Relaxed structures: P4/nmm ThOSe(001) on Ibam SiSe2(110)

4 cells of ThOSe(001) on 2 of SiSe2(110), with [110] along [001]; the film is strained by +2.7% and −0.3% in the plane and −1.0% along its normal. The learned potential PET-MAD placed the film on the substrate, for up to three pairs of terminations. DFT then relaxed up to 6 Å on each side of the interface, with the rest of the substrate held and the rest of the film rigid, and the same atoms of each slab alone.

The interface (32 O, 64 Se, 16 Si and 32 Th atoms), relaxed in r2SCAN+rVV10:
144
Lattice="5.8508 0 0 0 11.3601 0 0 0 60.48" pbc="T T F"
Se 5.833 3.573 6.838
Se 2.908 9.253 6.838
Se 2.906 5.561 8.178
Se 5.831 11.241 8.178
Si 1.444 3.853 8.562
Si 4.37 3.853 8.561
Si 1.444 9.533 8.561
Si 4.37 9.533 8.562
Se 2.905 2.138 8.913
Se 5.83 7.819 8.913
Se 5.833 4.134 10.289
Se 2.908 9.814 10.289
Se 0 0.337 11.958
Se 2.925 6.017 11.958
Se 2.925 2.368 13.223
Se 0 8.048 13.223
Si 1.463 0.674 13.679
Si 4.388 0.674 13.679
Si 1.463 6.354 13.679
Si 4.388 6.354 13.679
Se 0 4.661 14.135
Se 2.925 10.341 14.135
Se 0 1.011 15.4
Se 2.925 6.691 15.4
Se 2.925 2.84 17.057
Se 0 8.52 17.057
Se 0 4.871 18.322
Se 2.925 10.551 18.322
Si 1.463 3.177 18.778
Si 4.388 3.177 18.778
Si 1.463 8.857 18.778
Si 4.388 8.857 18.778
Se 0 1.484 19.234
Se 2.925 7.164 19.234
Se 2.925 3.514 20.499
Se 0 9.194 20.499
Se 1.278 1.796 23.128
Se 4.583 5.126 23.133
Se 1.652 7.476 23.128
Se 4.198 10.806 23.135
Si 2.748 0.631 24.412
Si 5.678 0.614 24.407
Si 0.182 6.311 24.411
Si 3.104 6.294 24.406
Se 4.228 1.996 25.527
Se 1.632 4.924 25.526
Se 4.554 7.677 25.527
Se 1.299 10.603 25.526
Se 1.433 2.083 27.7
Se 4.425 4.838 27.701
Se 1.499 7.763 27.7
Se 4.357 10.518 27.701
Th 4.388 2.037 28.953
Th 1.47 4.884 28.953
Th 4.395 7.717 28.953
Th 1.462 10.564 28.953
O 2.92 0.622 30.238
O 5.845 0.619 30.238
O 2.929 3.46 30.249
O 0.013 6.302 30.238
O 2.938 6.299 30.238
O 0.003 9.14 30.249
O 0.004 3.46 30.262
O 2.929 9.14 30.262
Th 1.462 2.044 31.545
Th 4.395 4.877 31.545
Th 1.47 7.724 31.545
Th 4.388 10.557 31.545
Se 4.391 2.04 32.744
Se 1.466 4.88 32.744
Se 4.391 7.72 32.744
Se 1.466 10.56 32.744
Se 1.467 2.041 34.677
Se 4.392 4.881 34.677
Se 1.467 7.721 34.677
Se 4.392 10.562 34.677
Th 4.392 2.04 35.889
Th 1.467 4.88 35.889
Th 4.392 7.72 35.889
Th 1.467 10.56 35.889
O 0.003 0.622 37.199
O 2.929 0.622 37.196
O 0.003 3.462 37.196
O 2.928 3.462 37.199
O 0.003 6.302 37.199
O 2.929 6.302 37.196
O 0.003 9.142 37.196
O 2.928 9.142 37.199
Th 1.468 2.042 38.504
Th 4.393 4.882 38.504
Th 1.468 7.722 38.504
Th 4.393 10.562 38.504
Se 4.391 2.04 39.718
Se 1.466 4.88 39.718
Se 4.391 7.72 39.718
Se 1.466 10.56 39.718
Se 1.467 2.041 41.651
Se 4.392 4.881 41.651
Se 1.467 7.721 41.651
Se 4.392 10.562 41.651
Th 4.392 2.04 42.863
Th 1.467 4.88 42.863
Th 4.392 7.72 42.863
Th 1.467 10.56 42.863
O 0.003 0.622 44.173
O 2.929 0.622 44.169
O 0.003 3.462 44.169
O 2.928 3.462 44.173
O 0.003 6.302 44.173
O 2.929 6.302 44.169
O 0.003 9.142 44.169
O 2.928 9.142 44.173
Th 1.468 2.042 45.478
Th 4.393 4.882 45.478
Th 1.468 7.722 45.478
Th 4.393 10.562 45.478
Se 4.391 2.04 46.691
Se 1.466 4.88 46.691
Se 4.391 7.72 46.691
Se 1.466 10.56 46.691
Se 1.467 2.041 48.624
Se 4.392 4.881 48.624
Se 1.467 7.721 48.624
Se 4.392 10.562 48.624
Th 4.394 2.041 49.816
Th 1.468 4.881 49.816
Th 4.394 7.721 49.816
Th 1.468 10.561 49.816
O 0.005 0.623 51.117
O 2.932 0.621 51.115
O 0.007 3.461 51.115
O 2.931 3.463 51.117
O 0.005 6.303 51.117
O 2.932 6.301 51.115
O 0.007 9.141 51.115
O 2.931 9.143 51.117
Th 1.467 2.042 52.384
Th 4.393 4.883 52.384
Th 1.467 7.723 52.384
Th 4.393 10.562 52.384
Se 4.389 2.042 53.656
Se 1.464 4.882 53.656
Se 4.389 7.722 53.656
Se 1.464 10.562 53.656

The strained slab of P4/nmm ThOSe(001) alone (32 O, 32 Se and 32 Th atoms), relaxed in r2SCAN+rVV10:
96
Lattice="5.8508 0 0 0 11.3601 0 0 0 40.32" pbc="T T F"
Se 1.468 2.041 7.135
Se 4.394 4.881 7.135
Se 1.468 7.721 7.135
Se 4.394 10.561 7.135
Th 4.393 2.041 8.43
Th 1.468 4.881 8.43
Th 4.393 7.721 8.43
Th 1.468 10.561 8.43
O 0.005 0.62 9.723
O 2.931 0.621 9.723
O 0.005 3.461 9.723
O 2.931 3.46 9.723
O 0.005 6.3 9.723
O 2.931 6.301 9.723
O 0.005 9.141 9.723
O 2.931 9.14 9.723
Th 1.468 2.04 11.019
Th 4.393 4.88 11.019
Th 1.468 7.72 11.019
Th 4.393 10.56 11.019
Se 4.393 2.04 12.219
Se 1.468 4.88 12.219
Se 4.393 7.72 12.219
Se 1.468 10.56 12.219
Se 1.468 2.041 14.152
Se 4.394 4.881 14.152
Se 1.468 7.721 14.152
Se 4.394 10.561 14.152
Th 4.394 2.04 15.364
Th 1.468 4.88 15.364
Th 4.394 7.72 15.364
Th 1.468 10.56 15.364
O 0.004 0.622 16.674
O 2.93 0.622 16.671
O 0.005 3.462 16.671
O 2.93 3.462 16.674
O 0.004 6.302 16.674
O 2.93 6.302 16.671
O 0.005 9.142 16.671
O 2.93 9.142 16.674
Th 1.469 2.042 17.979
Th 4.394 4.882 17.979
Th 1.469 7.722 17.979
Th 4.394 10.562 17.979
Se 4.393 2.04 19.193
Se 1.468 4.88 19.193
Se 4.393 7.72 19.193
Se 1.468 10.56 19.193
Se 1.468 2.041 21.125
Se 4.394 4.881 21.125
Se 1.468 7.721 21.125
Se 4.394 10.561 21.125
Th 4.394 2.04 22.338
Th 1.468 4.88 22.338
Th 4.394 7.72 22.338
Th 1.468 10.56 22.338
O 0.004 0.622 23.647
O 2.93 0.622 23.644
O 0.005 3.462 23.644
O 2.93 3.462 23.647
O 0.004 6.302 23.647
O 2.93 6.302 23.644
O 0.005 9.142 23.644
O 2.93 9.142 23.647
Th 1.469 2.042 24.953
Th 4.394 4.882 24.953
Th 1.469 7.722 24.953
Th 4.394 10.562 24.953
Se 4.393 2.04 26.166
Se 1.468 4.88 26.166
Se 4.393 7.72 26.166
Se 1.468 10.56 26.166
Se 1.468 2.041 28.099
Se 4.394 4.881 28.099
Se 1.468 7.721 28.099
Se 4.394 10.561 28.099
Th 4.395 2.041 29.291
Th 1.47 4.881 29.291
Th 4.395 7.721 29.291
Th 1.47 10.561 29.291
O 0.007 0.623 30.591
O 2.934 0.621 30.59
O 0.008 3.461 30.59
O 2.932 3.463 30.591
O 0.007 6.303 30.591
O 2.934 6.301 30.59
O 0.008 9.141 30.59
O 2.932 9.143 30.591
Th 1.469 2.042 31.859
Th 4.394 4.882 31.859
Th 1.469 7.722 31.859
Th 4.394 10.562 31.859
Se 4.391 2.042 33.13
Se 1.465 4.882 33.13
Se 4.391 7.722 33.13
Se 1.465 10.562 33.13
